Relaxed structures from a DFT study of an N vacancy near the interface of Si4O5N2 on Si(001)

They can include metastable forms and reference structures, such as a clean host or a free molecule. Learned potentials proposed many of the starting structures, and made any amorphous part.

A periodic cell (H6N21O54Si154, charge +3), relaxed in r2SCAN:
235
Lattice="11.5491 0 0 0 11.5491 0 -0.5436 -0.5228 28.8671" pbc="T T T"
O 10.906 7.261 0.182
O 0.378 11.327 0.321
O 3.291 11.301 0.354
Si 10.277 11.403 0.463
Si 2.198 3.495 0.613
Si 9.274 3.814 0.58
O 5.114 5.976 0.603
Si 4.566 7.499 0.645
Si 4.94 11.227 0.591
Si 5.191 3.224 0.786
Si 9.454 7.417 0.996
Si 2.263 7.555 1.002
Si 1.827 11.324 1.121
Si 9.546 1.763 1.825
O 5.56 8.046 1.824
Si 5.45 5.185 2.032
Si 1.785 5.484 2.015
Si 9.525 9.555 1.954
Si 5.49 1.426 2.147
Si 9.347 5.494 2.243
Si 1.823 1.808 2.255
Si 5.527 9.626 2.293
Si 1.799 9.375 2.389
Si 7.58 1.699 3.275
Si 11.338 1.845 3.414
Si 11.388 5.529 3.409
Si 7.365 5.58 3.422
Si 7.605 9.639 3.398
Si 3.629 5.516 3.5
Si 11.311 9.456 3.503
Si 3.696 1.698 3.627
Si 3.667 9.54 3.737
Si 7.49 3.637 4.747
Si 7.486 7.593 4.706
Si 7.581 -0.084 4.834
Si 11.354 7.479 4.799
Si 11.358 11.433 4.797
Si 3.692 3.662 4.933
Si 11.369 3.695 4.871
Si 3.697 7.476 4.875
Si 3.645 11.415 5.063
Si 9.401 7.53 6.124
Si 9.472 -0.105 6.206
Si 1.738 3.679 6.242
Si 5.642 3.667 6.225
Si 9.41 3.699 6.17
Si 1.728 7.532 6.176
Si 5.636 7.552 6.188
Si 5.659 11.425 6.233
Si 1.661 -0.113 6.259
Si 9.425 5.635 7.54
Si 1.72 9.469 7.535
Si 9.452 9.472 7.506
Si 1.725 1.782 7.622
Si 5.627 1.77 7.606
Si 9.457 1.798 7.581
Si 1.746 5.63 7.581
Si 5.646 5.626 7.561
Si 5.622 9.479 7.557
Si 3.682 1.774 8.926
Si 3.699 5.654 8.921
Si 11.354 5.652 8.93
Si 3.655 9.512 8.871
Si 7.547 9.504 8.909
Si 11.359 9.487 8.9
Si 7.541 1.776 8.953
Si 11.365 1.79 8.966
Si 7.543 5.652 8.953
Si -0.169 -0.159 10.301
Si 3.668 -0.145 10.279
Si 7.536 -0.143 10.32
Si -0.171 3.717 10.294
Si 3.685 3.7 10.265
Si 7.537 3.705 10.282
Si -0.154 7.599 10.289
Si 3.678 7.62 10.255
Si 7.552 7.606 10.284
Si 1.77 3.682 11.641
Si 5.607 3.728 11.627
Si 9.452 3.665 11.637
Si 5.601 7.716 11.61
Si 1.764 -0.157 11.669
Si 5.572 -0.124 11.658
Si 9.468 -0.137 11.682
Si 1.781 7.6 11.672
Si 9.476 7.65 11.65
Si 9.521 5.646 12.848
Si 5.575 5.749 12.835
Si 1.711 1.763 13.034
Si 5.579 1.803 13.004
Si 1.777 5.616 12.963
Si 9.472 1.767 13.069
Si 1.84 9.508 13.092
Si 9.466 9.541 13.108
Si 5.632 9.578 13.122
Si 7.547 5.861 14.048
Si -0.18 5.51 14.272
Si 3.747 5.763 14.322
Si 7.498 1.725 14.381
Si 3.648 1.81 14.367
Si -0.11 9.494 14.412
Si -0.172 1.707 14.497
Si 7.554 9.716 14.545
Si 3.743 9.533 14.562
Si 7.398 3.874 15.233
Si -0.102 7.453 15.534
Si 7.532 7.638 15.604
Si 3.456 3.78 15.66
Si 3.755 -0.011 15.838
Si -0.245 3.667 15.82
Si -0.131 -0.233 15.91
Si 3.727 7.546 15.915
Si 7.603 0.066 16.133
Si 5.486 4.554 16.315
Si 9.134 4.064 16.729
Si 9.507 7.27 16.797
Si 5.778 6.828 16.939
Si 1.673 6.928 16.966
Si 1.827 0.2 17.14
Si 1.665 4.431 17.105
H 1.754 1.694 17.15
Si 5.531 0.231 17.406
N 9.368 5.612 17.362
Si 9.69 0.014 17.553
O 8.411 3.142 17.893
N 5.685 1.735 18.292
O 1.34 7.832 18.284
O 5.125 10.535 18.428
O 10.397 1.18 18.503
O 2.016 3.719 18.544
O 6.288 6.784 18.483
N 9.723 7.782 18.451
O 9.279 10.367 18.572
Si 7.183 2.603 18.752
Si 9.725 6.13 18.944
O 11.154 5.541 19.434
Si 1.999 -0.149 19.514
Si 9.212 9.025 19.495
O 6.218 3.68 19.581
O 3.367 8.713 19.59
Si 4.166 10.153 19.716
O 7.91 1.631 19.811
Si 5.099 2.468 19.841
Si 1.77 8.369 19.751
Si 7.087 6.969 19.896
Si 10.986 1.356 20.038
N 1.186 1.46 20.026
Si 1.969 3.059 20.043
N 7.608 8.621 20.026
N 8.509 5.935 20.101
N 1.106 9.958 20.116
N 3.565 2.663 20.581
O 1.35 7.102 20.74
Si 0.438 5.707 20.831
O 10.2 9.1 20.827
O 10.597 0.053 20.89
O 10.339 2.584 20.883
O 1.321 4.303 20.948
H 6.079 6.686 20.919
O 5.208 9.857 20.937
O 7.554 11.019 21.099
Si 7.274 1.032 21.189
N 5.631 1.491 21.195
Si 6.806 9.616 21.172
Si -0.204 10.21 21.211
Si 9.017 5.6 21.709
H 3.271 0.311 21.781
Si 4.071 1.536 21.909
N 10.739 5.838 22.034
Si 9.403 2.667 22.235
O 8.657 4.093 22.153
O 8.196 1.6 22.375
O 8.051 6.582 22.553
O 7.088 9.076 22.668
O 0.413 10.376 22.706
O 5.569 7.169 23.412
Si 7.133 7.626 23.354
O 3.992 1.886 23.501
O 10.287 2.45 23.561
Si 10.94 6.097 23.734
H 1.227 4.649 23.76
O 10.774 7.675 24.101
Si 0.967 10.857 24.175
O 2.497 -0.126 24.261
N 0.843 5.399 24.322
O 3.192 8.009 24.346
H 7.055 4.27 24.394
O 9.626 5.45 24.462
O 0.073 0.532 24.727
Si 4.652 7.401 24.72
Si 3.584 0.959 24.811
Si 10.477 1.642 24.948
N 7.794 7.639 24.933
N 0.857 9.439 25.125
N 7.087 4.877 25.202
Si 8.375 5.998 25.337
O 4.892 0.188 25.382
Si 10.886 8.706 25.35
O 9.763 9.861 25.42
O 9.164 0.875 25.523
O 4.541 5.954 25.476
Si 2.166 8.449 25.543
N 5.352 8.551 25.806
O 3.038 1.913 26.011
O 10.893 2.756 26.03
Si 1.335 5.498 25.972
Si 7.038 8.76 26.018
N 7.253 10.484 26.007
Si 5.717 5.083 26.201
O 1.783 7.029 26.234
Si 8.875 10.979 26.197
O 2.45 4.405 26.409
Si 5.913 -0.145 26.612
O 10.86 7.888 26.746
O 2.933 9.334 26.653
N 5.087 3.597 26.792
Si 3.393 3.207 26.953
N -0.001 5.22 27.034
N 8.866 6.095 26.963
Si 4.431 9.049 27.149
O 6.477 1.227 27.272
Si -0.421 3.591 27.373
Si 10.451 6.477 27.438
O 6.284 5.957 27.464
O 7.429 8.329 27.547
O 9.221 11.016 27.801
Si 6.084 2.679 27.895
Si 7.614 6.748 27.946
N 5.074 10.493 27.863
O 0.707 2.767 28.186
O 4.361 7.853 28.221
O 7.443 3.365 28.448
O 9.924 3.613 28.427
H 1.191 7.292 28.522
N 3.186 2.886 28.692

A periodic cell (H6N21O54Si154, charge +3), relaxed in r2SCAN:
235
Lattice="11.5491 0 0 0 11.5491 0 -0.5436 -0.5228 28.8671" pbc="T T T"
O 10.901 7.289 0.171
O 0.383 11.348 0.335
O 3.296 11.33 0.362
Si 10.285 11.419 0.499
Si 2.189 3.547 0.634
Si 9.284 3.845 0.557
O 5.145 6.022 0.601
Si 4.572 7.537 0.649
Si 4.944 11.27 0.615
Si 5.19 3.278 0.801
Si 9.453 7.441 0.997
Si 2.268 7.582 1.006
Si 1.834 11.351 1.134
Si 9.546 1.794 1.822
O 5.562 8.083 1.829
Si 5.467 5.232 2.037
Si 1.787 5.52 2.031
Si 9.531 9.572 1.969
Si 5.49 1.47 2.149
Si 9.369 5.513 2.233
Si 1.824 1.838 2.255
Si 5.532 9.662 2.303
Si 1.806 9.4 2.394
Si 7.582 1.721 3.274
Si 11.339 1.863 3.414
Si 11.395 5.549 3.422
Si 7.385 5.596 3.42
Si 7.609 9.656 3.406
Si 3.641 5.543 3.503
Si 11.319 9.464 3.512
Si 3.695 1.722 3.629
Si 3.673 9.558 3.745
Si 7.492 3.651 4.747
Si 7.494 7.607 4.709
Si 7.581 -0.065 4.834
Si 11.356 7.495 4.811
Si 11.357 11.446 4.796
Si 3.694 3.683 4.931
Si 11.37 3.707 4.872
Si 3.7 7.496 4.881
Si 3.644 11.437 5.062
Si 9.403 7.536 6.131
Si 9.471 -0.1 6.203
Si 1.741 3.682 6.24
Si 5.643 3.67 6.224
Si 9.41 3.701 6.168
Si 1.732 7.535 6.183
Si 5.641 7.555 6.188
Si 5.658 11.429 6.232
Si 1.662 -0.11 6.257
Si 9.421 5.633 7.536
Si 1.716 9.474 7.536
Si 9.447 9.479 7.507
Si 1.725 1.783 7.619
Si 5.624 1.77 7.605
Si 9.455 1.799 7.577
Si 1.744 5.629 7.577
Si 5.644 5.627 7.558
Si 5.619 9.481 7.556
Si 3.678 1.758 8.925
Si 7.54 1.764 8.947
Si 3.696 5.64 8.915
Si 7.54 5.638 8.947
Si 11.351 5.64 8.92
Si 3.652 9.498 8.872
Si 7.542 9.494 8.909
Si 11.355 9.49 8.898
Si 11.362 1.784 8.959
Si -0.169 -0.157 10.304
Si 3.662 -0.164 10.281
Si 7.533 -0.155 10.317
Si -0.171 3.705 10.286
Si 3.683 3.686 10.257
Si 7.531 3.689 10.274
Si -0.17 7.59 10.263
Si 3.66 7.599 10.251
Si 7.541 7.588 10.276
Si 9.449 3.65 11.622
Si 1.769 3.673 11.631
Si 5.603 3.699 11.618
Si 1.744 7.569 11.649
Si 9.472 7.618 11.632
Si 5.589 7.664 11.599
Si 1.763 -0.165 11.682
Si 5.571 -0.155 11.654
Si 9.465 -0.15 11.68
Si 9.486 5.623 12.84
Si 5.536 5.705 12.839
Si 1.746 1.766 13.043
Si 5.576 1.771 12.997
Si 1.751 5.601 12.954
Si 9.461 1.759 13.061
Si 1.803 9.469 13.071
Si 5.626 9.527 13.093
Si 9.468 9.508 13.08
Si 7.516 5.78 14.042
Si -0.212 5.451 14.256
Si 3.689 5.694 14.299
Si 7.487 1.735 14.377
Si 3.677 1.847 14.406
Si -0.135 9.436 14.425
Si -0.16 1.722 14.462
Si 3.718 9.45 14.5
Si 7.563 9.621 14.504
Si 7.311 3.865 15.284
Si -0.121 7.373 15.539
Si 7.532 7.552 15.588
Si 3.788 -0.092 15.743
Si 3.594 3.83 15.729
Si -0.276 3.63 15.845
Si -0.15 -0.221 15.858
Si 3.741 7.487 15.87
Si 7.639 -0.02 16.037
Si 9.036 3.859 16.766
Si 5.597 4.46 16.791
Si 9.486 7.08 16.784
Si 1.692 6.915 16.941
Si 1.858 0.234 17.006
Si 5.784 6.811 16.953
H 1.82 1.722 17.084
Si 1.695 4.398 17.067
Si 5.588 -0.035 17.264
N 9.277 5.426 17.419
Si 9.667 -0.039 17.488
O 8.245 2.768 17.789
O 1.414 7.923 18.224
O 5.25 10.161 18.196
O 5.971 3.949 18.34
N 5.595 1.319 18.403
N 9.779 7.63 18.419
O 1.986 3.696 18.534
O 6.286 6.985 18.508
O 9.472 10.226 18.456
O 10.159 1.127 18.559
Si 6.838 2.607 18.611
Si 9.696 6.002 18.959
Si 1.695 0.018 19.348
Si 9.382 8.93 19.421
O 11.14 5.448 19.455
Si 4.452 10.052 19.621
Si 1.783 8.432 19.703
O 3.368 8.844 19.651
Si 4.512 1.176 19.77
N 0.937 1.516 19.94
Si 7.13 7.059 19.898
Si 1.886 3.036 20.009
N 7.8 8.665 20.021
Si 10.753 1.346 20.069
O 7.318 2.318 20.115
N 8.479 5.92 20.13
N 1.133 10.078 20.05
N 3.411 2.36 20.524
O 1.337 7.145 20.668
O 7.571 -0.295 20.801
Si 0.442 5.718 20.82
O 10.379 9.038 20.754
O 5.437 9.707 20.843
O 10.051 2.534 20.907
H 6.129 6.833 20.94
O 10.532 0.023 20.962
O 1.344 4.307 20.955
Si 7.049 9.748 21.095
Si 7.016 1.171 21.24
Si -0.157 10.233 21.221
N 5.327 1.062 21.328
Si 9.001 5.658 21.745
H 2.93 0.316 22.012
N 10.745 5.866 22.03
Si 3.831 1.486 22.05
Si 9.182 2.698 22.298
O 8.572 4.185 22.259
O 7.92 1.677 22.474
O 8.101 6.731 22.553
O 7.346 9.294 22.628
O 0.523 10.378 22.681
Si 7.231 7.835 23.337
O 5.638 7.464 23.367
O 3.869 1.98 23.591
O 10.129 2.449 23.568
Si 10.952 6.166 23.725
H 1.231 4.712 23.758
O 10.786 7.751 24.07
Si 0.977 10.889 24.187
H 7.056 4.396 24.324
N 0.853 5.468 24.315
O 3.211 8.108 24.34
O 2.491 -0.091 24.378
O 9.636 5.539 24.46
O 0.033 0.568 24.624
Si 4.693 7.529 24.683
Si 3.553 1.018 24.914
Si 10.461 1.678 24.947
N 7.828 7.751 24.939
N 0.852 9.486 25.141
N 7.096 4.955 25.165
Si 8.373 6.084 25.323
Si 10.881 8.754 25.349
O 4.9 0.275 25.416
O 4.587 6.038 25.359
O 9.772 9.922 25.432
Si 2.18 8.511 25.549
O 9.188 0.932 25.614
N 5.364 8.628 25.828
O 10.985 2.798 25.974
Si 1.338 5.559 25.969
Si 7.046 8.832 26.049
N 7.259 10.554 26.034
O 3.014 1.959 26.114
Si 5.717 5.156 26.154
O 1.797 7.087 26.227
Si 8.885 11.021 26.243
O 2.465 4.479 26.404
Si 5.922 -0.074 26.646
O 10.855 7.915 26.727
O 2.938 9.393 26.664
N 5.083 3.678 26.782
Si 3.393 3.29 26.994
N -0.004 5.261 27.018
N 8.852 6.145 26.953
Si 4.434 9.11 27.17
O 6.483 1.303 27.294
Si -0.407 3.622 27.343
O 6.269 6.036 27.417
Si 10.441 6.51 27.429
O 7.437 8.382 27.569
O 9.221 11.015 27.84
Si 6.074 2.76 27.903
Si 7.605 6.792 27.945
N 5.081 10.552 27.883
O 0.71 2.825 28.194
O 4.358 7.905 28.229
O 9.889 3.593 28.335
O 7.418 3.455 28.475
H 1.193 7.315 28.526
N 3.183 2.975 28.722

A periodic cell (H6N21O54Si154, net moment 1 μB), relaxed in r2SCAN:
235
Lattice="11.5491 0 0 0 11.5491 0 -0.5436 -0.5228 28.8671" pbc="T T T"
O 10.9 7.284 0.157
O 0.384 11.342 0.321
O 3.295 11.32 0.34
Si 9.295 3.835 0.537
Si 10.289 11.395 0.528
Si 2.171 3.557 0.629
O 5.131 6.027 0.586
Si 4.566 7.543 0.64
Si 4.942 11.258 0.61
Si 5.17 3.281 0.81
Si 9.458 7.445 0.993
Si 2.267 7.59 1.012
Si 1.837 11.348 1.13
Si 9.56 1.788 1.812
O 5.561 8.076 1.82
Si 5.463 5.234 2.023
Si 1.792 5.524 2.02
Si 9.554 9.562 1.985
Si 5.484 1.461 2.128
Si 1.832 1.833 2.232
Si 9.386 5.507 2.21
Si 5.541 9.664 2.276
Si 1.821 9.416 2.39
Si 7.584 1.72 3.259
Si 11.353 1.859 3.412
Si 7.394 5.594 3.4
Si 11.405 5.556 3.421
Si 7.616 9.647 3.398
Si 3.651 5.557 3.502
Si 11.345 9.451 3.527
Si 3.699 1.724 3.624
Si 3.699 9.562 3.738
Si 7.504 3.649 4.732
Si 7.507 7.598 4.701
Si 7.59 -0.066 4.82
Si 11.37 7.491 4.818
Si 11.374 11.447 4.791
Si 3.71 3.685 4.916
Si 11.387 3.703 4.86
Si 3.713 7.508 4.878
Si 3.655 11.445 5.053
Si 9.418 7.532 6.134
Si 9.486 -0.103 6.194
Si 1.758 3.683 6.235
Si 5.657 3.673 6.218
Si 9.425 3.701 6.159
Si 1.751 7.533 6.19
Si 5.657 7.552 6.19
Si 5.671 11.429 6.229
Si 1.682 11.435 6.258
Si 9.441 5.629 7.537
Si 1.731 9.473 7.543
Si 9.463 9.479 7.507
Si 1.745 1.782 7.615
Si 5.646 1.772 7.601
Si 9.475 1.798 7.57
Si 1.765 5.626 7.58
Si 5.672 5.624 7.562
Si 5.641 9.481 7.56
Si 3.699 1.757 8.927
Si 7.563 1.767 8.947
Si 3.719 5.635 8.917
Si 11.373 5.634 8.924
Si 3.672 9.497 8.88
Si 7.567 9.495 8.918
Si 11.373 9.49 8.905
Si -0.164 1.784 8.958
Si 7.567 5.633 8.956
Si -0.148 -0.155 10.312
Si 3.687 -0.162 10.291
Si 7.565 -0.147 10.324
Si -0.143 3.7 10.295
Si 3.71 3.684 10.264
Si 7.571 3.686 10.286
Si -0.152 7.588 10.269
Si 3.687 7.592 10.261
Si 7.577 7.586 10.287
Si 9.487 3.64 11.643
Si 1.797 3.671 11.643
Si 5.635 3.7 11.617
Si 5.624 7.662 11.603
Si 1.784 -0.162 11.693
Si 5.604 -0.152 11.659
Si 9.494 -0.138 11.699
Si 1.763 7.564 11.652
Si 9.505 7.612 11.655
Si 5.575 5.7 12.845
Si 9.534 5.611 12.865
Si 5.616 1.78 12.997
Si 1.768 5.6 12.969
Si 1.781 1.768 13.064
Si 9.519 1.761 13.104
Si 1.829 9.463 13.072
Si 5.663 9.524 13.093
Si 9.499 9.515 13.092
Si 7.558 5.762 14.055
Si -0.18 5.421 14.308
Si 3.719 5.706 14.291
Si 7.522 1.74 14.384
Si 3.724 1.839 14.408
Si -0.104 9.455 14.434
Si -0.099 1.717 14.528
Si 3.753 9.466 14.489
Si 7.594 9.627 14.513
Si 7.34 3.86 15.318
Si -0.099 7.386 15.53
Si 7.572 7.543 15.583
Si 3.813 -0.091 15.743
Si 3.608 3.834 15.699
Si -0.038 -0.236 15.909
Si 3.777 7.507 15.86
Si 7.666 -0.005 16.032
Si -0.225 3.61 15.954
Si 5.585 4.466 16.783
Si 9.521 7.058 16.797
Si 9.034 3.819 16.85
Si 1.72 6.923 16.907
Si 5.824 6.818 16.951
Si 1.955 0.158 17.134
Si 1.784 4.487 17.105
Si 5.615 -0.101 17.274
H 1.9 1.645 17.261
Si 9.706 -0.031 17.449
N 9.324 5.405 17.447
O 8.153 2.789 17.859
O 5.483 9.959 18.042
O 5.868 3.921 18.325
O 1.411 7.759 18.285
N 5.499 1.266 18.398
N 9.819 7.62 18.415
O 9.477 10.207 18.367
O 10.081 1.165 18.47
O 6.386 7.032 18.484
Si 6.714 2.568 18.633
O 2.297 4.185 18.623
Si 9.755 6.004 18.983
Si 2.719 10.966 19.234
Si 4.505 9.526 19.323
Si 9.507 8.966 19.4
O -0.363 5.484 19.517
O 3.662 8.105 19.487
N 0.657 2.352 19.643
Si 4.247 1.268 19.72
Si 2.025 8.185 19.727
Si 10.848 1.527 19.911
Si 7.225 7.094 19.884
Si 1.88 3.349 20.003
N 8.515 5.911 20.132
N 7.944 8.676 20.057
N 1.651 9.844 20.138
O 7.086 2.345 20.173
O 11.123 0.083 20.602
N 3.369 2.583 20.556
O 10.613 9.146 20.609
O 5.465 9.529 20.636
O 7.452 -0.273 20.837
O 1.365 7.144 20.802
O 9.748 2.219 20.921
Si 0.453 5.774 20.902
H 6.198 6.887 20.903
Si 7.028 9.727 21.037
Si 0.222 10.252 21.028
O 1.484 4.542 21.123
N 5.081 0.954 21.277
Si 6.769 1.156 21.256
Si 8.984 5.611 21.754
H 2.585 0.632 22.033
Si 3.674 1.627 22.013
N 10.703 5.88 22.061
O 8.548 4.138 22.245
Si 8.986 2.579 22.286
O 7.617 1.703 22.532
O 8.064 6.672 22.575
O 7.258 9.259 22.59
O 0.622 10.389 22.611
Si 7.188 7.806 23.306
O 5.6 7.412 23.365
O 3.865 2.029 23.593
O 9.93 2.345 23.577
H 1.374 4.936 23.654
Si 10.919 6.16 23.74
O 10.731 7.743 24.092
Si 0.995 10.894 24.115
H 7.044 4.384 24.344
N 0.829 5.472 24.319
O 3.19 8.09 24.334
O 2.497 -0.078 24.389
O 9.622 5.516 24.491
O 0.006 0.545 24.563
Si 4.671 7.515 24.681
Si 3.555 1.05 24.886
Si 10.433 1.644 24.926
N 7.79 7.75 24.918
N 0.843 9.49 25.098
N 7.08 4.955 25.177
Si 8.351 6.093 25.316
Si 10.877 8.761 25.344
O 4.902 0.305 25.405
O 4.568 6.038 25.388
Si 2.159 8.512 25.534
O 9.752 9.91 25.458
O 9.218 0.917 25.718
N 5.34 8.634 25.811
O 11.012 2.788 25.915
Si 1.329 5.563 25.961
Si 7.022 8.838 26.026
N 7.245 10.56 26.028
O 3.014 1.967 26.113
Si 5.706 5.156 26.169
O 1.796 7.089 26.234
Si 8.874 10.999 26.284
O 2.458 4.489 26.41
Si 5.908 -0.062 26.636
O 2.918 9.396 26.648
O 10.872 7.927 26.732
N 5.075 3.681 26.794
N 8.841 6.175 26.945
Si 3.382 3.293 26.996
N -0.026 5.258 26.99
Si 4.415 9.12 27.156
O 6.477 1.306 27.304
Si -0.42 3.609 27.294
O 6.265 6.04 27.428
Si 10.436 6.518 27.413
O 7.41 8.393 27.552
Si 6.056 2.759 27.919
Si 7.598 6.811 27.944
N 5.067 10.558 27.866
O 9.177 10.944 27.884
O 0.686 2.841 28.188
O 9.844 3.557 28.248
O 4.346 7.914 28.218
O 7.393 3.457 28.506
H 1.19 7.319 28.533
N 3.165 2.979 28.718

A periodic cell (H6N21O54Si154, charge +1), relaxed in r2SCAN:
235
Lattice="11.5491 0 0 0 11.5491 0 -0.5436 -0.5228 28.8671" pbc="T T T"
O 10.911 7.264 0.182
O 0.388 11.332 0.286
O 3.294 11.298 0.311
Si 10.292 11.399 0.473
Si 2.202 3.505 0.635
Si 9.281 3.811 0.591
O 5.11 5.983 0.588
Si 4.558 7.503 0.649
Si 4.937 11.213 0.603
Si 5.191 3.23 0.809
Si 9.463 7.424 1.013
Si 2.26 7.564 1.013
Si 1.837 11.325 1.108
Si 9.557 1.76 1.815
O 5.551 8.037 1.829
Si 9.545 9.565 1.95
Si 5.449 5.193 2.025
Si 1.789 5.491 2.003
Si 5.482 1.415 2.132
Si 1.836 1.797 2.232
Si 9.353 5.495 2.239
Si 5.528 9.632 2.269
Si 1.81 9.402 2.374
Si 7.578 1.701 3.262
Si 11.351 1.843 3.41
Si 11.396 5.539 3.414
Si 7.363 5.589 3.415
Si 7.609 9.639 3.38
Si 3.636 5.537 3.5
Si 11.33 9.447 3.507
Si 3.696 1.703 3.629
Si 3.685 9.551 3.73
Si 7.491 3.638 4.732
Si 7.486 7.598 4.698
Si 7.58 -0.082 4.818
Si 11.351 7.485 4.799
Si 11.362 11.438 4.783
Si 3.696 3.67 4.914
Si 11.376 3.694 4.856
Si 3.695 7.497 4.865
Si 3.641 11.43 5.052
Si 9.402 7.528 6.125
Si 9.478 -0.109 6.193
Si 1.742 3.682 6.236
Si 5.642 3.672 6.216
Si 9.412 3.701 6.161
Si 1.732 7.531 6.178
Si 5.635 7.555 6.184
Si 5.658 11.425 6.223
Si 1.666 11.433 6.254
Si 9.42 5.635 7.539
Si 1.71 9.472 7.532
Si 9.447 9.474 7.504
Si 1.725 1.784 7.613
Si 5.63 1.771 7.595
Si 9.456 1.797 7.57
Si 1.746 5.633 7.578
Si 5.653 5.629 7.556
Si 5.62 9.483 7.553
Si 3.684 1.773 8.918
Si 7.541 1.775 8.948
Si 3.701 5.65 8.918
Si 11.355 5.648 8.93
Si 3.652 9.513 8.867
Si 7.545 9.504 8.908
Si 11.36 9.485 8.901
Si 11.367 1.789 8.961
Si 7.542 5.647 8.956
Si -0.177 -0.158 10.303
Si 3.664 -0.144 10.277
Si 7.532 -0.143 10.322
Si -0.176 3.715 10.296
Si 3.688 3.697 10.265
Si 7.537 3.7 10.286
Si -0.161 7.599 10.292
Si 3.676 7.62 10.253
Si 7.55 7.607 10.287
Si 1.771 3.678 11.639
Si 5.607 3.721 11.629
Si 9.449 3.66 11.642
Si 5.599 7.713 11.61
Si 1.762 -0.157 11.666
Si 5.568 -0.126 11.658
Si 9.464 -0.139 11.687
Si 1.78 7.597 11.67
Si 9.474 7.646 11.653
Si 5.579 5.745 12.836
Si 9.518 5.643 12.852
Si 1.706 1.762 13.038
Si 5.576 1.798 13.011
Si 1.776 5.611 12.966
Si 9.465 1.765 13.077
Si 1.834 9.509 13.091
Si 9.461 9.54 13.113
Si 5.628 9.577 13.126
Si 7.55 5.857 14.049
Si -0.182 5.506 14.271
Si 3.753 5.76 14.322
Si 7.493 1.723 14.387
Si 3.645 1.808 14.368
Si -0.113 9.491 14.41
Si -0.176 1.704 14.498
Si 7.551 9.711 14.548
Si 3.737 9.531 14.559
Si 7.386 3.873 15.239
Si -0.108 7.451 15.535
Si 7.527 7.635 15.608
Si 3.448 3.778 15.662
Si 3.753 -0.013 15.841
Si -0.255 3.663 15.823
Si -0.139 -0.238 15.913
Si 3.722 7.544 15.916
Si 7.599 0.063 16.14
Si 5.474 4.558 16.316
Si 9.125 4.063 16.728
Si 9.502 7.268 16.795
Si 5.771 6.826 16.938
Si 1.67 6.923 16.96
Si 1.822 0.197 17.135
Si 1.656 4.428 17.1
H 1.748 1.689 17.165
Si 5.529 0.225 17.404
N 9.363 5.61 17.366
Si 9.684 0.011 17.549
O 8.407 3.148 17.906
N 5.68 1.728 18.3
O 1.341 7.824 18.288
O 5.124 10.531 18.437
O 10.389 1.178 18.509
O 2.011 3.721 18.547
O 6.283 6.784 18.487
N 9.723 7.78 18.455
O 9.28 10.367 18.582
Si 7.177 2.6 18.753
Si 9.722 6.128 18.943
O 11.149 5.538 19.441
Si 1.993 -0.153 19.504
Si 9.213 9.023 19.496
O 6.212 3.674 19.591
O 3.364 8.711 19.599
Si 1.766 8.365 19.749
Si 4.163 10.153 19.72
O 7.904 1.631 19.818
Si 5.094 2.46 19.842
Si 7.085 6.968 19.895
Si 10.981 1.352 20.038
N 1.18 1.458 20.029
Si 1.964 3.057 20.041
N 7.608 8.62 20.028
N 8.508 5.934 20.104
N 1.101 9.954 20.113
N 3.56 2.659 20.582
O 1.348 7.1 20.744
Si 0.434 5.704 20.835
O 10.198 9.098 20.833
O 10.596 0.05 20.896
O 10.335 2.578 20.889
H 6.08 6.687 20.921
O 5.206 9.852 20.943
O 1.317 4.3 20.951
O 7.549 11.019 21.105
Si 7.268 1.032 21.192
N 5.625 1.487 21.2
Si 6.804 9.613 21.174
Si -0.203 10.207 21.213
Si 9.015 5.601 21.712
H 3.267 0.309 21.785
Si 4.065 1.535 21.914
N 10.736 5.838 22.038
Si 9.399 2.666 22.241
O 8.655 4.092 22.153
O 8.19 1.6 22.379
O 8.048 6.584 22.55
O 7.089 9.075 22.67
O 0.424 10.376 22.703
O 5.571 7.168 23.413
Si 7.134 7.625 23.361
O 3.987 1.89 23.502
O 10.281 2.452 23.567
Si 10.939 6.099 23.739
H 1.19 4.618 23.776
O 10.78 7.679 24.098
Si 0.974 10.858 24.177
O 2.502 -0.12 24.263
N 0.842 5.398 24.319
O 3.199 8.006 24.341
H 7.062 4.267 24.404
O 9.62 5.456 24.458
O 0.075 0.535 24.714
Si 4.658 7.399 24.728
Si 3.588 0.965 24.823
N 7.799 7.644 24.933
Si 10.483 1.644 24.959
N 0.862 9.438 25.12
N 7.088 4.883 25.204
Si 8.375 6.002 25.348
O 4.902 0.194 25.375
Si 10.89 8.709 25.353
O 9.77 9.866 25.417
O 9.173 0.874 25.529
O 4.547 5.952 25.477
Si 2.174 8.448 25.54
N 5.356 8.552 25.804
O 3.043 1.919 26.015
O 10.915 2.759 26.028
Si 1.336 5.494 25.975
Si 7.04 8.765 26.023
N 7.256 10.489 26.001
Si 5.72 5.08 26.214
O 1.783 7.028 26.22
Si 8.878 10.978 26.211
O 2.454 4.402 26.397
Si 5.914 -0.142 26.621
O 2.942 9.335 26.64
O 10.866 7.887 26.741
N 5.092 3.597 26.797
Si 3.396 3.211 26.976
N 0 5.22 27.03
N 8.872 6.102 26.965
Si 4.437 9.052 27.157
O 6.475 1.234 27.27
Si -0.413 3.59 27.385
Si 10.458 6.478 27.446
O 6.296 5.966 27.46
O 7.437 8.332 27.545
O 9.22 11.009 27.805
Si 6.082 2.681 27.92
N 5.081 10.493 27.858
Si 7.623 6.754 27.962
O 0.715 2.774 28.192
O 4.361 7.844 28.21
O 9.913 3.613 28.407
O 7.448 3.366 28.451
H 1.199 7.295 28.526
N 3.188 2.897 28.695
